Relaxed surfaces of MgC2B2 (Pmc21)

Miller indices refer to the conventional cell with roughly a = 3.7 Å, b = 5.5 Å, c = 4.7 Å. A slab's termination, or an adsorbate's site, needn't be the most stable one. Unless it was free, the lattice is the bulk crystal's, which may come from another functional.

A (100) slab (12 B, 12 C and 6 Mg atoms), relaxed in r2SCAN:
30
Lattice="4.7376 0 0 0 5.46 0 0 0 25.4129" pbc="T T F"
Mg 1.171 0.673 7.42
C 1.978 2.108 8.89
B 2.777 3.453 8.922
B 2.818 0.755 9.003
B 0.382 2.16 8.977
C 4.327 3.474 9.028
C 4.378 0.741 9.057
B 0.402 4.79 9.069
C 1.999 4.838 9.07
Mg 1.178 0.961 10.812
Mg 3.527 4.541 10.855
B 2.739 0.697 12.697
C 4.32 0.681 12.685
C 1.903 2.039 12.684
B 0.327 2.089 12.694
B 2.696 3.371 12.719
C 4.272 3.421 12.728
B 0.37 4.763 12.716
C 1.951 4.779 12.728
Mg 1.158 0.919 14.557
Mg 3.547 4.499 14.6
C 4.368 0.622 16.343
B 2.771 0.67 16.344
C 1.958 1.986 16.384
B 2.751 3.3 16.436
B 0.449 4.705 16.41
C 2.009 4.719 16.356
B 0.408 2.007 16.491
C 4.346 3.352 16.523
Mg 3.54 4.787 17.993

A (100) slab (12 B, 12 C and 6 Mg atoms), relaxed in r2SCAN with the first 10 atoms held:
30
Lattice="4.7376 0 0 0 5.46 0 0 0 23.5641" pbc="T T F"
Mg 1.198 0.935 10.858
Mg 3.566 4.525 10.858
B 2.772 0.702 12.706
C 4.353 0.683 12.706
C 1.936 2.039 12.706
B 0.361 2.094 12.706
B 2.73 3.366 12.706
C 4.305 3.421 12.706
B 0.403 4.758 12.706
C 1.984 4.777 12.706
Mg 1.226 0.854 7.125
Mg 3.595 4.606 7.125
C 1.952 2.038 8.939
C 4.321 3.422 8.939
B 2.787 0.701 8.997
C 4.367 0.682 9.013
B 0.377 2.089 8.955
B 2.746 3.371 8.955
B 0.418 4.759 8.997
C 1.998 4.778 9.013
Mg 1.204 0.931 14.606
Mg 3.573 4.529 14.606
C 4.385 0.679 16.327
C 2.017 4.781 16.327
B 2.818 0.693 16.418
C 1.993 2.045 16.449
C 4.362 3.415 16.449
B 0.449 4.767 16.418
B 0.421 2.068 16.489
B 2.79 3.392 16.489

A (110) slab (16 B, 16 C and 8 Mg atoms), relaxed in r2SCAN:
40
Lattice="4.7376 0 0 0 6.5943 0 0 0 25.8003" pbc="T T F"
C 4.333 3.493 7.524
B 3.033 4.057 7.574
Mg 3.683 1.517 7.809
B 0.336 4.883 7.872
C 1.886 4.87 7.923
B 2.71 6.067 8.5
C 4.294 6.096 8.493
Mg 1.174 2.986 8.941
C 1.964 0.643 9.272
B 0.395 0.54 9.358
C 4.333 1.523 10.328
B 2.754 1.619 10.251
Mg 3.551 5.824 10.691
C 1.911 2.697 11.04
B 0.334 2.731 11.074
B 2.703 3.867 11.676
C 4.281 3.909 11.699
Mg 1.173 0.742 11.945
C 1.961 5.073 12.407
B 0.38 5.006 12.472
B 2.749 6.11 13.328
C 4.33 6.042 13.393
Mg 3.542 3.779 13.855
C 1.912 0.611 14.102
B 0.334 0.654 14.125
B 2.703 1.79 14.727
C 4.28 1.823 14.76
Mg 1.182 5.291 15.109
B 0.385 2.901 15.55
C 1.964 2.998 15.472
B 2.764 3.981 16.443
C 4.333 3.878 16.528
Mg 3.543 1.535 16.859
B 0.341 5.048 17.301
C 1.926 5.019 17.308
B 2.705 6.233 17.928
C 4.255 6.245 17.877
Mg 1.314 3.004 17.991
B 0.664 0.464 18.226
C 1.964 1.027 18.276
